Relaxed point defects in VMoC2 (P63/mmc)

Each is one defect in a periodic cell, named by the atoms that it adds and removes. Nearby atoms may have rearranged, and its site needn't be the most stable one. Unless it was free, the lattice is the bulk crystal's, which may come from another functional.

One interstitial H atom (C28HMo14V14, net moment 15.1 μB), relaxed in r2SCAN with the lattice free:
57
Lattice="5.8308 5.0496 0 1.4577 -7.5744 0 0 0 -10.8255" pbc="T T T"
C 1.458 -5.893 -9.523
C 2.915 -3.37 -9.521
C 5.832 -3.369 -9.522
C 1.457 -0.843 -9.521
C 4.375 -0.844 -9.521
C 2.916 1.682 -9.522
C 5.831 1.681 -9.522
Mo 2.916 -5.052 -8.131
Mo 1.458 -2.528 -8.131
Mo 4.374 -2.527 -8.131
Mo 0 -0.002 -8.131
Mo 2.915 -0.001 -8.131
Mo 5.831 -0.002 -8.131
Mo 4.373 2.523 -8.131
C 1.458 -5.893 -6.74
C 2.915 -3.37 -6.742
C 5.832 -3.369 -6.741
C 1.457 -0.843 -6.742
C 4.375 -0.844 -6.742
C 2.916 1.682 -6.741
C 5.831 1.681 -6.741
V 1.457 -7.572 -5.43
V 2.912 -5.054 -5.43
V 1.459 -2.524 -5.431
V 4.37 -2.527 -5.431
V 2.918 -0.005 -5.431
V 5.835 -0.004 -5.43
V 4.373 2.523 -5.43
C 1.46 -4.188 -4.12
C 4.377 -4.206 -4.113
C 2.916 -1.685 -4.11
C 5.811 -1.695 -4.12
C 1.476 0.827 -4.12
C 4.368 0.841 -4.113
C 5.833 3.359 -4.113
H 1.458 -5.893 -2.718
Mo 2.959 -5.03 -2.719
Mo 1.46 -2.522 -2.719
Mo 4.369 -2.528 -2.719
Mo 2.919 -0.006 -2.719
Mo 5.791 0.024 -2.719
Mo 4.373 2.523 -2.719
Mo 5.829 5 -2.719
C 1.46 -4.188 -1.318
C 4.377 -4.206 -1.324
C 2.916 -1.685 -1.327
C 5.811 -1.695 -1.318
C 1.476 0.827 -1.318
C 4.368 0.841 -1.324
C 5.833 3.359 -1.324
V 1.457 -7.572 -0.007
V 2.912 -5.054 -0.007
V 1.459 -2.524 -0.006
V 4.37 -2.527 -0.006
V 2.918 -0.005 -0.006
V 5.835 -0.004 -0.007
V 4.373 2.523 -0.007
